Relaxed crystal structures

MgTi4C3 (R-3m), relaxed in r2SCAN:
{"group": "R-3m", "cell": {"a": 3.089, "c": 37.147}, "sites": [["Ti", "6c", 0, 0, 0.0965], ["Ti", "6c", 0, 0, 0.3654], ["C", "3a", 0, 0, 0], ["C", "6c", 0, 0, 0.2647], ["Mg", "3b", 0, 0, 0.5]]}
